Relaxed point defects in TaRbW6S14 (P-6)

Each is one defect in a periodic cell, named by the atoms that it adds and removes. Nearby atoms may have rearranged, and its site needn't be the most stable one. Unless it was free, the lattice is the bulk crystal's, which may come from another functional.

Rb in place of one Ta atom (Rb4S42Ta2W18, charge -2, atomic moments summing to 1.6 μB), relaxed in r2SCAN+rVV10:
66
Lattice="8.4512 0 -8.5321 -4.2256 7.3189 -8.5321 4.2256 7.3189 8.5321" pbc="T T T"
Rb 4.229 7.319 -12.934
S 6.065 2.756 -10.061
S 5.462 5.909 -10.103
S 2.362 6.962 -10.104
S 4.83 9.114 -10.101
S 7.271 11.232 -10.05
S -0.711 7.997 -10.043
W 7.864 3.319 -8.535
W 4.858 4.157 -8.54
W 1.866 5.175 -8.539
W -1.078 6.109 -8.535
W 7.263 6.355 -8.539
Rb -4.167 7.29 -8.532
Ta 4.217 7.326 -8.544
W 1.14 8.35 -8.54
W 6.652 9.471 -8.54
W 3.54 10.444 -8.539
W 5.86 12.519 -8.534
S 6.063 2.76 -7.011
S 3.073 3.818 -6.973
S 0.124 4.794 -6.959
S 8.447 5.014 -6.963
S 5.463 5.908 -6.984
S 2.361 6.962 -6.983
S -0.707 7.998 -7.029
S 7.828 8.081 -6.974
S 4.832 9.114 -6.985
S 1.757 10.062 -6.975
S 7.269 11.228 -7.021
S 4.107 12.142 -6.963
S 9.161 2.142 -6.874
S 6.263 14.215 -6.889
S -2.714 5.585 -6.844
Rb 4.222 7.317 -4.293
S 0.711 2.141 -1.662
S 1.51 12.903 -1.69
S 5.979 2.749 -1.566
S 3.068 3.938 -1.579
S 8.331 4.828 -1.573
S 0.001 5.013 -1.575
S 5.441 5.895 -1.573
S 10.488 6.897 -1.644
S 2.383 6.974 -1.573
S 7.747 8.016 -1.57
S -0.617 8.083 -1.567
S 4.856 9.07 -1.574
S 1.877 9.999 -1.576
S 7.295 11.13 -1.567
S 4.345 12.108 -1.578
W 2.438 2.277 -0.002
W 4.831 4.189 0.002
W 1.815 5.272 0.002
W 7.2 6.262 0.003
Ta 4.224 7.314 0.005
W 1.208 8.352 0.002
W 9.509 8.356 -0.001
W 6.631 9.408 0.002
W 3.665 10.411 0.003
W 0.731 11.358 -0.001
S 3.067 3.935 1.581
S 5.44 5.895 1.584
S 2.383 6.975 1.582
S 7.75 8.017 1.573
S 4.855 9.069 1.585
S 1.875 10 1.578
Rb 4.227 7.313 4.424

Rb in place of one Ta atom (Rb4S42Ta2W18, charge +1, atomic moments summing to 0.9 μB), relaxed in r2SCAN+rVV10:
66
Lattice="8.4512 0 -8.5321 -4.2256 7.3189 -8.5321 4.2256 7.3189 8.5321" pbc="T T T"
Rb 4.215 7.329 -12.915
S 6.077 2.743 -10.056
S 5.447 5.91 -10.109
S 2.346 6.978 -10.105
S 4.825 9.126 -10.104
S 7.277 11.263 -10.053
S -0.751 7.997 -10.046
W 7.879 3.359 -8.533
W 4.854 4.162 -8.542
W 1.863 5.188 -8.542
W -1.07 6.093 -8.534
W 7.239 6.373 -8.542
Rb -4.189 7.315 -8.509
Ta 4.208 7.334 -8.548
W 1.118 8.359 -8.542
W 6.64 9.49 -8.542
W 3.53 10.447 -8.542
W 5.824 12.527 -8.534
S 6.073 2.749 -7.014
S 3.075 3.835 -6.971
S 0.136 4.796 -6.954
S 8.43 5.054 -6.959
S 5.446 5.911 -6.985
S 2.348 6.979 -6.988
S -0.745 7.997 -7.026
S 7.803 8.099 -6.975
S 4.825 9.124 -6.99
S 1.748 10.058 -6.974
S 7.274 11.257 -7.018
S 4.08 12.139 -6.959
S 9.164 2.203 -6.883
S -2.698 5.566 -6.875
S 6.207 14.21 -6.894
Rb 4.213 7.327 -4.292
S 0.711 2.188 -1.641
S 5.968 2.745 -1.571
S 3.064 3.964 -1.58
S 8.306 4.829 -1.579
S -0.014 5.047 -1.581
S 5.428 5.897 -1.57
S 10.447 6.896 -1.629
S 2.369 6.99 -1.57
S 7.718 8.028 -1.571
S -0.64 8.101 -1.571
S 4.848 9.082 -1.572
S 1.874 9.993 -1.58
S 7.297 11.146 -1.573
S 4.353 12.111 -1.585
S 1.516 12.896 -1.649
W 2.434 2.319 -0.001
W 4.825 4.182 0.001
W 1.8 5.291 0.002
W 7.185 6.267 0.003
Ta 4.215 7.325 0.005
W 9.471 8.338 0.001
W 1.184 8.364 0
W 6.623 9.435 0.001
W 3.659 10.421 0.002
W 0.743 11.346 0
S 3.065 3.963 1.582
S 5.427 5.896 1.58
S 2.368 6.99 1.58
S 7.718 8.031 1.574
S 4.848 9.082 1.582
S 1.872 9.992 1.581
Rb 4.215 7.328 4.405

Rb in place of one Ta atom (Rb4S42Ta2W18, charge -1, atomic moments summing to 0.9 μB), relaxed in r2SCAN+rVV10:
66
Lattice="8.4512 0 -8.5321 -4.2256 7.3189 -8.5321 4.2256 7.3189 8.5321" pbc="T T T"
Rb 4.23 7.322 -12.929
S 6.072 2.749 -10.06
S 5.459 5.906 -10.105
S 2.362 6.962 -10.106
S 4.831 9.114 -10.103
S 7.272 11.232 -10.054
S -0.709 7.995 -10.047
W 7.878 3.331 -8.535
W 4.863 4.152 -8.541
W 1.871 5.175 -8.54
W -1.07 6.106 -8.535
W 7.255 6.361 -8.54
Rb -4.169 7.299 -8.531
Ta 4.217 7.326 -8.546
W 1.14 8.349 -8.541
W 6.65 9.473 -8.541
W 3.537 10.438 -8.539
W 5.854 12.516 -8.534
S 6.07 2.754 -7.013
S 3.077 3.82 -6.973
S 0.133 4.792 -6.959
S 8.444 5.03 -6.964
S 5.459 5.905 -6.985
S 2.362 6.962 -6.984
S -0.704 7.995 -7.025
S 7.822 8.083 -6.974
S 4.831 9.113 -6.986
S 1.757 10.058 -6.974
S 7.27 11.227 -7.018
S 4.099 12.135 -6.963
S 9.162 2.161 -6.891
S -2.709 5.575 -6.874
S 6.251 14.211 -6.907
Rb 4.222 7.318 -4.294
S 1.515 12.892 -1.66
S 0.713 2.16 -1.644
S 5.978 2.746 -1.568
S 3.074 3.944 -1.577
S 8.323 4.823 -1.573
S 0 5.029 -1.574
S 5.44 5.895 -1.573
S 10.476 6.894 -1.626
S 2.384 6.975 -1.572
S 7.734 8.018 -1.57
S -0.621 8.085 -1.568
S 4.854 9.071 -1.573
S 1.878 9.987 -1.572
S 7.299 11.131 -1.569
S 4.354 12.105 -1.578
W 2.446 2.281 -0.001
W 4.836 4.189 0.002
W 1.816 5.278 0.003
W 7.195 6.262 0.004
Ta 4.224 7.315 0.007
W 1.204 8.346 0.002
W 9.496 8.342 -0.001
W 6.629 9.415 0.003
W 3.667 10.41 0.004
W 0.734 11.351 -0.001
S 3.074 3.94 1.58
S 5.44 5.895 1.586
S 2.383 6.975 1.585
S 7.738 8.02 1.575
S 4.854 9.071 1.587
S 1.875 9.989 1.576
Rb 4.23 7.314 4.423

Rb in place of one W atom (Rb4S42Ta3W17, charge +1), relaxed in r2SCAN+rVV10:
66
Lattice="8.4512 0 -8.5321 -4.2256 7.3189 -8.5321 4.2256 7.3189 8.5321" pbc="T T T"
Rb 4.269 7.179 -12.776
S 5.534 2.665 -10.196
S 2.441 6.95 -10.091
S -0.46 7.948 -10.109
S 4.832 9.111 -10.101
S 7.221 11.249 -10.098
S 5.55 5.785 -10.038
Rb 7.793 3.17 -8.558
W 4.599 4.094 -8.533
W 1.773 5.214 -8.527
W -1.127 6.248 -8.53
W 7.363 6.508 -8.544
Ta 4.274 7.315 -8.533
W 1.268 8.354 -8.526
W 6.639 9.519 -8.538
W 3.602 10.478 -8.531
W 6.004 12.594 -8.528
S 0 4.873 -6.951
S -2.93 5.824 -6.957
S 5.558 5.788 -7.038
S 2.448 6.95 -6.962
S 7.848 8.214 -6.959
S 4.838 9.112 -6.97
S 1.804 10.108 -6.968
S 7.223 11.242 -6.97
S 4.216 12.199 -6.964
S 6.583 14.398 -7.012
S 5.551 2.67 -6.874
S 2.869 3.837 -6.938
S 8.586 5.335 -6.883
S -0.466 7.949 -6.948
Rb 4.382 7.241 -4.299
S 0.925 1.496 -1.666
S 0.138 5.343 -1.681
S 6.03 2.786 -1.558
S 8.441 4.882 -1.561
S 5.405 5.832 -1.559
S 2.434 7.116 -1.591
S 7.642 7.942 -1.568
S -0.606 8.219 -1.594
S 4.784 9.127 -1.579
S 1.812 10.163 -1.585
S 7.089 11.157 -1.588
S 4.228 12.196 -1.576
S 1.295 13.149 -1.574
S 2.916 3.823 -1.516
S 10.806 7.082 -1.506
W 2.558 1.929 0.001
W 4.778 4.133 0.001
W 1.834 5.433 -0.015
W 7.182 6.213 0.005
Ta 4.231 7.346 -0.004
W 9.369 8.337 0.006
W 1.208 8.488 -0.012
W 6.541 9.42 0.003
W 3.588 10.502 -0.001
W 0.602 11.494 -0.003
Ta 0.128 14.547 0.005
S 2.907 3.83 1.506
S 5.398 5.837 1.564
S 2.421 7.113 1.562
S 7.642 7.944 1.578
S 4.779 9.123 1.579
S 1.808 10.155 1.573
S 0.911 1.507 1.664
Rb 4.188 7.219 4.274

Rb in place of one W atom (Rb4S42Ta3W17, charge -1, atomic moments summing to 1.7 μB), relaxed in r2SCAN+rVV10:
66
Lattice="8.4512 0 -8.5321 -4.2256 7.3189 -8.5321 4.2256 7.3189 8.5321" pbc="T T T"
Rb 4.275 7.262 -12.802
S -0.324 7.678 -10.192
S 5.901 2.783 -10.107
S 5.518 5.872 -10.096
S 2.514 6.86 -10.1
S 4.839 9.111 -10.091
S 7.252 11.167 -10.086
W 7.655 3.123 -8.546
W 4.793 4.162 -8.528
W 1.861 5.137 -8.527
W -1.032 6.137 -8.535
W 7.302 6.272 -8.536
Ta 4.306 7.293 -8.528
W 1.309 8.206 -8.536
W 6.651 9.434 -8.528
W 3.567 10.445 -8.527
W 5.969 12.481 -8.523
S 5.918 2.786 -6.959
S 8.502 4.842 -7.025
S 5.524 5.873 -6.964
S -2.952 5.98 -7.024
S 2.505 6.867 -6.96
S 7.833 8.036 -6.973
S 4.84 9.109 -6.962
S 1.721 10.072 -7.02
S 7.256 11.164 -6.968
S 4.185 12.152 -6.958
S 6.478 14.224 -6.959
S 8.664 1.732 -6.878
S 3.034 3.801 -6.946
S 0.073 4.762 -6.946
S -0.349 7.709 -6.902
Rb 4.24 7.238 -4.256
S 0.173 1.715 -1.705
S 3.161 4.287 -1.683
S 8.412 4.835 -1.557
S 5.546 5.996 -1.565
S 10.687 6.898 -1.56
S 2.36 7.137 -1.575
S -0.62 8.041 -1.56
S 7.817 8.027 -1.57
S 4.857 9.108 -1.571
S 1.798 10.174 -1.563
S 7.256 11.116 -1.572
S 4.303 12.072 -1.578
S 5.953 2.754 -1.515
S 0.047 4.847 -1.529
S 1.275 13.294 -1.513
Rb 2.414 2.12 -0.064
W 4.867 4.343 -0.004
W 1.865 5.413 -0.012
W 7.294 6.3 0.008
Ta 12.492 7.329 -0.007
Ta 4.243 7.378 0.003
W 9.563 8.368 0.006
W 1.17 8.473 -0.001
W 6.653 9.413 0.01
W 3.625 10.444 0.007
W 0.605 11.541 0.002
S 3.143 4.252 1.648
S 5.537 5.988 1.57
S 2.354 7.125 1.564
S 7.821 8.027 1.588
S 4.852 9.101 1.589
S 1.794 10.171 1.569
Rb 4.125 7.088 4.267

Rb in place of one W atom (Rb4S42Ta3W17, charge -3), relaxed in r2SCAN+rVV10:
66
Lattice="8.4512 0 -8.5321 -4.2256 7.3189 -8.5321 4.2256 7.3189 8.5321" pbc="T T T"
Rb 4.263 7.262 -12.809
S -0.349 7.694 -10.166
S 5.905 2.764 -10.117
S 5.507 5.854 -10.098
S 2.503 6.853 -10.103
S 4.842 9.091 -10.093
S 7.248 11.151 -10.081
W 7.646 3.136 -8.545
W 4.788 4.13 -8.532
W 1.854 5.126 -8.531
W -1.056 6.126 -8.535
W 7.297 6.257 -8.536
Ta 4.295 7.274 -8.53
W 1.305 8.216 -8.535
W 6.647 9.417 -8.526
W 3.573 10.429 -8.525
W 5.958 12.474 -8.523
S 5.916 2.768 -6.953
S 3.026 3.787 -6.95
S 0.067 4.754 -6.951
S 8.492 4.847 -7.023
S 5.511 5.852 -6.968
S -2.972 5.952 -7.017
S 2.496 6.855 -6.963
S 7.836 8.023 -6.976
S 4.841 9.086 -6.957
S 1.742 10.059 -7.015
S 7.252 11.149 -6.97
S 4.181 12.143 -6.957
S 6.471 14.211 -6.96
S 8.657 1.719 -6.881
S -0.363 7.71 -6.917
Rb 4.218 7.178 -4.254
S 0.186 1.703 -1.689
S 3.151 4.239 -1.661
S 8.408 4.825 -1.558
S 5.539 5.974 -1.567
S 10.684 6.885 -1.56
S 2.364 7.113 -1.576
S -0.618 8.029 -1.555
S 7.813 8.014 -1.574
S 4.852 9.088 -1.575
S 1.801 10.153 -1.564
S 7.249 11.102 -1.577
S 4.294 12.068 -1.579
S 5.975 2.743 -1.515
S 0.039 4.852 -1.527
S 1.253 13.266 -1.517
Rb 2.393 2.11 -0.036
W 4.883 4.314 -0.001
W 1.849 5.397 -0.008
W 7.285 6.293 0.008
Ta 12.498 7.306 -0.005
Ta 4.24 7.356 0.002
W 9.559 8.358 0.004
W 1.181 8.453 0
W 6.647 9.399 0.006
W 3.626 10.431 0.004
W 0.609 11.522 0.003
S 3.138 4.22 1.641
S 5.532 5.971 1.576
S 2.359 7.105 1.569
S 7.816 8.017 1.586
S 4.848 9.085 1.586
S 1.8 10.15 1.569
Rb 4.128 7.092 4.276

Rb in place of one W atom (Rb4S42Ta3W17, charge -5), relaxed in r2SCAN+rVV10:
66
Lattice="8.4512 0 -8.5321 -4.2256 7.3189 -8.5321 4.2256 7.3189 8.5321" pbc="T T T"
Rb 4.263 7.273 -12.818
S -0.362 7.725 -10.222
S 5.929 2.772 -10.121
S 5.511 5.871 -10.098
S 2.485 6.871 -10.111
S 4.843 9.102 -10.094
S 7.247 11.166 -10.082
W 7.655 3.154 -8.539
W 4.803 4.138 -8.536
W 1.843 5.145 -8.538
W -1.075 6.125 -8.535
W 7.304 6.275 -8.532
Ta 4.283 7.285 -8.533
W 1.292 8.228 -8.538
W 6.651 9.431 -8.526
W 3.57 10.439 -8.528
W 5.961 12.505 -8.526
S 5.931 2.775 -6.952
S 3.032 3.803 -6.96
S 8.504 4.863 -7.023
S 5.51 5.869 -6.969
S -2.978 5.954 -7.014
S 2.479 6.87 -6.966
S 7.848 8.04 -6.974
S 4.838 9.097 -6.959
S 1.735 10.063 -7.026
S 7.249 11.166 -6.97
S 4.178 12.164 -6.963
S 6.489 14.236 -6.957
S 0.07 4.792 -6.938
S -0.364 7.729 -6.852
S 8.681 1.742 -6.84
Rb 4.174 7.18 -4.259
S 0.225 1.732 -1.71
S 3.144 4.223 -1.696
S 8.408 4.843 -1.561
S 5.527 5.984 -1.592
S 10.71 6.911 -1.568
S 2.376 7.109 -1.574
S -0.605 8.044 -1.551
S 7.82 8.024 -1.577
S 4.854 9.111 -1.582
S 1.809 10.163 -1.566
S 7.258 11.12 -1.582
S 4.292 12.11 -1.602
S 5.966 2.747 -1.508
S 0.053 4.866 -1.515
S 1.246 13.269 -1.515
Rb 2.418 2.111 -0.011
W 4.894 4.339 -0.002
W 1.863 5.398 -0.002
W 7.266 6.307 0.001
Ta 12.524 7.306 -0.002
Ta 4.25 7.366 -0.002
W 9.573 8.37 -0.001
W 1.2 8.46 0.002
W 6.654 9.415 -0.003
W 3.643 10.47 -0.001
W 0.611 11.532 0.004
S 5.523 5.985 1.589
S 2.38 7.105 1.573
S 7.819 8.028 1.575
S 4.855 9.11 1.576
S 1.813 10.162 1.57
S 3.142 4.218 1.687
Rb 4.178 7.157 4.288

Rb in place of one W atom (Rb4S42Ta3W17, charge -2, atomic moments summing to 0.8 μB), relaxed in r2SCAN+rVV10:
66
Lattice="8.4512 0 -8.5321 -4.2256 7.3189 -8.5321 4.2256 7.3189 8.5321" pbc="T T T"
Rb 4.274 7.268 -12.801
S -0.308 7.696 -10.187
S 5.893 2.786 -10.112
S 5.517 5.874 -10.095
S 2.518 6.866 -10.097
S 4.854 9.111 -10.09
S 7.26 11.177 -10.084
W 7.644 3.149 -8.547
W 4.789 4.158 -8.53
W 1.861 5.141 -8.528
W -1.018 6.146 -8.534
W 7.305 6.276 -8.536
Ta 4.309 7.294 -8.528
W 1.326 8.235 -8.537
W 6.661 9.441 -8.527
W 3.583 10.447 -8.526
W 5.97 12.49 -8.523
S 5.91 2.789 -6.956
S 8.494 4.856 -7.022
S 5.522 5.874 -6.966
S -2.95 6 -7.027
S 2.509 6.872 -6.964
S 7.843 8.042 -6.975
S 4.854 9.108 -6.961
S 1.757 10.074 -7.012
S 7.265 11.175 -6.969
S 4.189 12.161 -6.959
S 6.47 14.231 -6.958
S 8.634 1.742 -6.865
S 3.029 3.802 -6.947
S 0.076 4.765 -6.945
S -0.333 7.722 -6.904
Rb 4.233 7.22 -4.254
S 0.147 1.725 -1.716
S 3.146 4.223 -1.649
S 8.416 4.843 -1.556
S 5.537 5.978 -1.565
S 10.68 6.906 -1.561
S 2.363 7.121 -1.574
S -0.611 8.049 -1.557
S 7.808 8.027 -1.572
S 4.851 9.101 -1.571
S 1.802 10.178 -1.564
S 7.252 11.117 -1.574
S 4.305 12.076 -1.581
S 5.991 2.757 -1.523
S 0.039 4.862 -1.532
S 1.277 13.315 -1.508
Rb 2.368 2.059 -0.057
W 4.878 4.308 -0.004
W 1.857 5.389 -0.012
W 7.286 6.303 0.008
Ta 12.479 7.342 -0.006
Ta 4.24 7.365 0.002
W 9.553 8.372 0.005
W 1.182 8.473 -0.001
W 6.647 9.413 0.009
W 3.627 10.445 0.006
W 0.614 11.55 0.003
S 3.129 4.194 1.615
S 5.528 5.972 1.57
S 2.356 7.11 1.563
S 7.811 8.028 1.588
S 4.847 9.095 1.587
S 1.799 10.174 1.569
Rb 4.126 7.084 4.267

Rb in place of one W atom (Rb4S42Ta3W17, charge -4, atomic moments summing to 0.7 μB), relaxed in r2SCAN+rVV10:
66
Lattice="8.4512 0 -8.5321 -4.2256 7.3189 -8.5321 4.2256 7.3189 8.5321" pbc="T T T"
Rb 4.264 7.278 -12.812
S -0.354 7.72 -10.202
S 5.92 2.776 -10.121
S 5.511 5.87 -10.098
S 2.493 6.87 -10.109
S 4.846 9.103 -10.093
S 7.25 11.165 -10.08
W 7.651 3.157 -8.542
W 4.797 4.141 -8.536
W 1.852 5.143 -8.536
W -1.06 6.144 -8.536
W 7.302 6.273 -8.534
Ta 4.29 7.287 -8.532
W 1.303 8.235 -8.537
W 6.652 9.43 -8.525
W 3.576 10.44 -8.527
W 5.962 12.493 -8.524
S 5.926 2.78 -6.953
S 3.031 3.802 -6.957
S 8.502 4.863 -7.023
S 5.511 5.867 -6.97
S -2.973 5.965 -7.016
S 2.487 6.87 -6.966
S 7.844 8.037 -6.974
S 4.842 9.096 -6.957
S 1.745 10.068 -7.02
S 7.253 11.165 -6.971
S 4.182 12.16 -6.961
S 6.483 14.23 -6.962
S 8.671 1.738 -6.859
S 0.07 4.781 -6.95
S -0.361 7.729 -6.877
Rb 4.191 7.168 -4.255
S 0.208 1.725 -1.701
S 3.149 4.236 -1.683
S 8.41 4.84 -1.559
S 5.534 5.984 -1.578
S 10.701 6.904 -1.561
S 2.372 7.116 -1.574
S -0.61 8.043 -1.553
S 7.819 8.025 -1.576
S 4.854 9.105 -1.58
S 1.806 10.165 -1.564
S 7.256 11.118 -1.581
S 4.293 12.097 -1.588
S 5.976 2.752 -1.513
S 0.05 4.868 -1.521
S 1.251 13.279 -1.516
Rb 2.41 2.12 -0.021
W 4.893 4.33 -0.001
W 1.859 5.403 -0.005
W 7.278 6.307 0.004
Ta 12.514 7.323 -0.003
Ta 4.246 7.368 0
W 9.568 8.372 0.001
W 1.192 8.463 0.001
W 6.653 9.414 0
W 3.635 10.454 0
W 0.612 11.535 0.003
S 5.528 5.984 1.581
S 2.372 7.111 1.571
S 7.819 8.03 1.579
S 4.854 9.104 1.579
S 1.809 10.164 1.568
S 3.143 4.225 1.669
Rb 4.156 7.138 4.28

Rb in place of one S atom (Rb4S41Ta3W18, charge -1), loosely relaxed in r2SCAN+rVV10:
66
Lattice="8.4512 0 -8.5321 -4.2256 7.3189 -8.5321 4.2256 7.3189 8.5321" pbc="T T T"
Rb 4.234 7.254 -12.812
S 6.089 2.797 -10.082
S 5.427 5.898 -10.139
S 2.372 6.954 -10.093
S -0.595 8.001 -10.104
S 4.834 9.116 -10.089
S 7.247 11.163 -10.077
W 7.231 6.252 -8.651
W 7.938 3.288 -8.554
W 4.848 4.188 -8.55
Ta 8.459 0.038 -8.508
W 1.801 5.195 -8.538
W -1.182 6.271 -8.533
Ta 4.232 7.314 -8.535
W 1.193 8.366 -8.537
W 6.649 9.416 -8.534
W 3.605 10.477 -8.522
W 6.037 12.535 -8.51
S 9.1 1.89 -6.958
S 6.124 2.869 -6.992
S 3.044 3.837 -6.985
S 0 4.866 -6.975
S -2.978 5.899 -6.967
S 5.527 5.878 -6.98
S 2.372 6.945 -6.984
S 7.814 7.92 -7.005
S -0.603 8.016 -6.983
S 4.839 9.104 -6.97
S 1.802 10.091 -6.969
S 7.257 11.144 -6.96
S 4.226 12.205 -6.961
S 6.601 14.301 -6.954
Rb 8.449 4.956 -5.065
Rb 4.073 7.366 -4.26
S -0.002 4.914 -1.667
S 0.614 1.81 -1.559
S 6.044 2.784 -1.554
S 3.073 3.817 -1.616
S 2.337 6.922 -1.554
S -0.631 8.044 -1.592
S 7.255 11.142 -1.561
S 4.219 12.182 -1.559
S 8.458 4.893 -1.538
S 5.466 5.904 -1.55
S 10.835 6.979 -1.532
S 7.863 8.032 -1.542
S 4.83 9.085 -1.548
S 1.792 10.086 -1.55
S 1.226 13.225 -1.543
W 1.778 5.035 -0.081
W 2.467 2.106 -0.023
W 4.828 4.155 0.002
W 7.27 6.291 0.015
Ta 4.195 7.293 0.004
W 1.143 8.348 -0.011
W 9.661 8.402 0.016
W 6.654 9.416 0.006
W 3.595 10.462 0.004
W 0.604 11.482 0.01
S 2.277 6.831 1.521
S 2.99 3.809 1.574
S 5.457 5.891 1.565
S 7.851 8.043 1.573
S 4.824 9.092 1.558
S 1.794 10.066 1.554
Rb 4.296 7.388 4.261

Rb in place of one S atom (Rb4S41Ta3W18, charge -3), loosely relaxed in r2SCAN+rVV10:
66
Lattice="8.4512 0 -8.5321 -4.2256 7.3189 -8.5321 4.2256 7.3189 8.5321" pbc="T T T"
Rb 4.292 7.261 -12.796
S 5.994 2.741 -10.147
S 5.491 5.87 -10.102
S 2.397 6.956 -10.09
S -0.606 8.031 -10.086
S 4.848 9.104 -10.076
S 7.251 11.154 -10.071
W 7.724 3.208 -8.608
W 4.85 4.111 -8.555
W 7.366 6.307 -8.594
Ta 8.452 0.041 -8.525
W 1.792 5.205 -8.537
W -1.184 6.278 -8.534
Ta 4.261 7.297 -8.529
W 1.2 8.361 -8.53
W 6.674 9.409 -8.518
W 3.608 10.473 -8.513
W 6.034 12.525 -8.51
S 9.032 1.896 -6.991
S 3.033 3.836 -6.988
S -0.004 4.878 -6.964
S -2.98 5.919 -6.967
S 5.568 5.859 -6.989
S 2.388 6.943 -6.978
S -0.62 8.041 -6.989
S 4.849 9.093 -6.964
S 1.8 10.086 -6.959
S 7.272 11.149 -6.953
S 4.227 12.197 -6.954
S 6.601 14.289 -6.958
S 6.063 2.824 -6.937
S 7.859 7.951 -6.935
Rb 8.463 4.875 -5.214
Rb 4.155 7.297 -4.273
S 0.618 1.819 -1.57
S 3.073 3.833 -1.609
S 0.006 4.869 -1.616
S 2.354 6.949 -1.58
S -0.63 8.048 -1.602
S 4.826 9.093 -1.558
S 7.248 11.147 -1.566
S 4.22 12.201 -1.571
S 1.229 13.239 -1.558
S 6.044 2.78 -1.546
S 8.457 4.879 -1.543
S 5.46 5.899 -1.549
S 10.818 6.959 -1.543
S 7.844 8.011 -1.548
S 1.791 10.099 -1.548
W 1.807 5.127 -0.074
W 2.453 2.159 -0.019
W 4.826 4.162 0.008
W 7.264 6.277 0.018
Ta 4.193 7.306 0.004
W 1.136 8.345 -0.017
W 9.637 8.39 0.012
W 6.648 9.416 0.001
W 3.603 10.487 -0.002
W 0.612 11.509 0.007
S 1.8 10.077 1.541
S 2.98 3.861 1.583
S 5.451 5.897 1.571
S 2.31 6.88 1.556
S 7.834 8.03 1.574
S 4.824 9.104 1.554
Rb 4.245 7.418 4.267

Rb in place of one S atom (Rb4S41Ta3W18, charge -2, atomic moments summing to 0.8 μB), loosely relaxed in r2SCAN+rVV10:
66
Lattice="8.4512 0 -8.5321 -4.2256 7.3189 -8.5321 4.2256 7.3189 8.5321" pbc="T T T"
Rb 4.261 7.267 -12.807
S 6.041 2.778 -10.108
S 5.451 5.889 -10.121
S 2.383 6.954 -10.092
S -0.595 8.012 -10.096
S 4.838 9.113 -10.085
S 7.248 11.164 -10.076
W 7.839 3.221 -8.575
W 7.281 6.298 -8.626
W 4.856 4.165 -8.544
W 1.801 5.199 -8.536
W -1.179 6.273 -8.533
Ta 4.242 7.31 -8.533
W 1.198 8.363 -8.533
W 6.658 9.419 -8.527
W 3.606 10.476 -8.519
W 6.036 12.533 -8.512
S 9.076 1.88 -6.969
S 6.095 2.839 -6.964
S 3.043 3.835 -6.987
S 0.001 4.869 -6.972
S -2.977 5.906 -6.968
S 5.547 5.881 -6.982
S 2.38 6.943 -6.979
S 7.836 7.945 -6.976
S -0.606 8.022 -6.984
S 4.842 9.102 -6.968
S 1.801 10.089 -6.964
S 7.263 11.151 -6.96
S 4.225 12.203 -6.961
S 6.603 14.295 -6.958
Rb 8.454 4.915 -5.172
Rb 4.1 7.334 -4.26
S 0.63 1.803 -1.569
S 3.073 3.817 -1.609
S -0.008 4.891 -1.626
S 2.333 6.933 -1.56
S -0.627 8.057 -1.594
S 4.829 9.087 -1.552
S 1.795 10.097 -1.553
S 7.26 11.146 -1.555
S 4.223 12.189 -1.562
S 6.042 2.783 -1.549
S 8.456 4.887 -1.542
S 5.46 5.899 -1.55
S 10.829 6.971 -1.539
S 7.853 8.023 -1.545
S 1.231 13.23 -1.55
W 1.791 5.068 -0.074
Ta 0.008 0.037 0.015
W 2.469 2.124 -0.018
W 4.825 4.156 0.006
W 7.265 6.284 0.014
Ta 4.19 7.297 0.003
W 1.143 8.364 -0.013
W 9.651 8.393 0.014
W 6.651 9.415 0.004
W 3.599 10.47 0.001
W 0.61 11.494 0.007
S 2.285 6.857 1.533
S 2.982 3.829 1.585
S 5.453 5.893 1.566
S 7.844 8.034 1.571
S 4.824 9.094 1.556
S 1.8 10.079 1.551
Rb 4.262 7.391 4.261

Ta in place of one Rb atom (Rb2S42Ta4W18, charge +2, atomic moments summing to 1.4 μB), loosely relaxed in r2SCAN+rVV10:
66
Lattice="8.4512 0 -8.5321 -4.2256 7.3189 -8.5321 4.2256 7.3189 8.5321" pbc="T T T"
Ta 4.223 7.319 -17.046
Ta 4.225 7.318 -11.599
S 5.471 5.881 -10.164
S 2.357 6.959 -10.164
S 4.841 9.118 -10.165
S 6.042 2.747 -10.102
S -0.645 8.03 -10.102
S 7.272 11.179 -10.101
W 4.812 4.152 -8.586
W 1.808 5.189 -8.589
W 7.275 6.293 -8.588
W 1.187 8.396 -8.587
W 6.67 9.41 -8.586
W 3.583 10.478 -8.588
W 7.826 3.157 -8.535
W -1.184 6.28 -8.535
Ta 4.224 7.319 -8.545
W 6.024 12.521 -8.535
S 6.013 2.79 -6.995
S 3.025 3.839 -7.013
S 0.02 4.878 -7
S 8.44 4.899 -6.999
S 5.469 5.885 -7.03
S 2.359 6.957 -7.032
S -0.593 8.033 -6.997
S 7.836 8.021 -7.012
S 4.84 9.115 -7.031
S 1.809 10.097 -7.011
S 7.249 11.133 -6.997
S 4.21 12.181 -6.998
S 9.053 1.785 -6.95
S -2.985 5.903 -6.949
S 6.601 14.269 -6.95
Rb 4.221 7.316 -4.29
S 6.009 2.804 -1.61
S 3.01 3.83 -1.571
S 0.014 4.86 -1.582
S 8.456 4.903 -1.583
S 5.463 5.898 -1.578
S 2.373 6.954 -1.578
S -0.583 8.028 -1.61
S 7.851 8.012 -1.57
S 4.832 9.103 -1.578
S 1.808 10.113 -1.57
S 7.242 11.124 -1.609
S 4.199 12.194 -1.582
S 0.606 1.783 -1.549
S 10.826 6.954 -1.548
S 1.237 13.22 -1.549
W 2.417 2.109 0.003
W 4.822 4.166 -0.027
W 1.801 5.207 -0.017
W 7.261 6.277 -0.017
Ta 4.223 7.319 -0.017
W 1.191 8.376 -0.028
W 9.639 8.36 0.003
W 6.654 9.415 -0.028
W 3.606 10.474 -0.018
W 0.613 11.49 0.003
S 3.026 3.845 1.548
S 5.463 5.886 1.54
S 2.362 6.961 1.538
S 7.83 8.019 1.546
S 4.844 9.108 1.539
S 1.813 10.093 1.544
Rb 4.221 7.321 4.257
